Relaxed surfaces of HfBPb (P-3m1)

Miller indices refer to the conventional cell with roughly a = 3.2 Å, c = 11.6 Å. A slab's termination, or an adsorbate's site, needn't be the most stable one. Unless it was free, the lattice is the bulk crystal's, which may come from another functional.

A (0001) slab (2 B, 2 Hf and 2 Pb atoms), relaxed in r2SCAN:
6
Lattice="3.2406 0 0 -1.6203 2.8064 0 0 0 23.6277" pbc="T T F"
Pb 1.62 0.935 7.468
Hf 0 0 10.161
B 1.62 0.935 11.826
B 0 1.871 11.801
Hf 0 0 13.466
Pb 0 1.871 16.16
